Relaxed structures: I4/mmm Ba2HfS4(001) on P21 HfZrO4(001) [ferroelectric hafnia (100)]

1 cell of Ba2HfS4(001) on 1 of HfZrO4(001), with [100] along [100]; the film is strained by +2.8% and +2.4% in the plane and −1.2% along its normal. The learned potential PET-MAD placed the film on the substrate, for up to three pairs of terminations. DFT then relaxed up to 6 Å on each side of the interface, with the rest of the substrate held and the rest of the film rigid, and the same atoms of each slab alone.

The strained slab of I4/mmm Ba2HfS4(001) alone (6 Ba, 3 Hf and 12 S atoms), relaxed in r2SCAN+rVV10:
21
Lattice="5.0394 0 0 0 5.0603 0 0 0 34.56" pbc="T T F"
S 3.845 5.057 6.968
Ba 1.328 2.527 7.4
S 3.848 2.527 9.499
S 1.327 5.057 9.5
Hf 3.846 5.057 9.465
Ba 1.327 2.527 11.688
S 3.846 5.058 12.035
S 1.327 2.528 14.749
Ba 3.847 5.057 15.096
Hf 1.327 2.528 17.279
S 3.846 2.526 17.28
S 1.329 5.058 17.28
Ba 3.847 5.058 19.463
S 1.326 2.528 19.81
S 3.846 5.058 22.524
Ba 1.327 2.527 22.872
S 3.855 2.526 25.056
S 1.329 5.056 25.055
Hf 3.848 5.056 25.095
Ba 1.337 2.527 27.131
S 3.838 5.053 27.585

The interface (6 Ba, 11 Hf, 32 O, 12 S and 8 Zr atoms), relaxed in r2SCAN+rVV10:
69
Lattice="5.0394 0 0 0 5.0603 0 0 0 57.6" pbc="T T F"
O 0.007 1.216 7.164
O 2.485 3.902 7.354
Hf 1.207 2.496 8.093
Hf 3.809 0.032 8.276
O 2.71 1.572 8.96
O 0.101 3.769 9.201
O 0.096 1.246 9.747
O 2.776 4.206 10.089
Zr 3.832 2.51 10.704
Zr 1.189 0.005 10.995
O 2.172 1.769 11.585
O 4.861 3.786 12.019
O 4.843 1.26 12.323
O 2.172 4.335 12.802
Hf 1.163 2.516 13.323
Hf 3.87 5.046 13.659
O 2.861 1.805 14.181
O 0.201 3.782 14.707
O 0.192 1.254 14.876
O 2.894 4.362 15.419
Zr 3.859 2.51 15.95
Zr 1.175 5.04 16.28
O 2.14 1.832 16.81
O 4.842 3.784 17.353
O 4.833 1.252 17.523
O 2.173 4.335 18.048
Hf 1.164 2.516 18.57
Hf 3.871 5.046 18.906
O 2.862 1.805 19.428
O 0.202 3.782 19.953
O 0.193 1.254 20.123
O 2.895 4.362 20.666
Zr 3.86 2.51 21.196
Zr 1.176 5.04 21.526
O 2.141 1.832 22.057
O 4.874 3.786 22.507
O 4.854 1.223 22.939
O 2.213 4.285 23.295
Hf 1.199 2.572 23.811
Hf 3.826 5.024 24.256
O 2.684 1.631 24.77
O 4.948 3.521 25.032
O 5.01 0.933 25.914
O 2.555 4.162 26.027
Zr 3.718 2.499 26.494
Zr 1.182 4.993 27.206
O 2.487 1.497 27.68
O 4.891 3.481 27.778
S 1.241 5.036 29.874
Ba 3.727 2.506 30.126
S 1.215 2.5 32.384
Hf 1.218 5.03 32.393
S 3.74 5.027 32.37
Ba 3.742 2.499 34.553
S 1.221 5.03 34.9
S 3.741 2.5 37.614
Ba 1.222 5.029 37.962
S 1.222 2.498 40.146
Hf 3.741 2.5 40.145
S 3.743 5.03 40.145
Ba 1.222 5.029 42.328
S 3.741 2.5 42.675
S 1.221 5.03 45.39
Ba 3.742 2.499 45.737
S 1.23 2.498 47.921
S 3.743 5.028 47.92
Hf 1.223 5.028 47.96
Ba 3.751 2.499 49.996
S 1.213 5.025 50.45
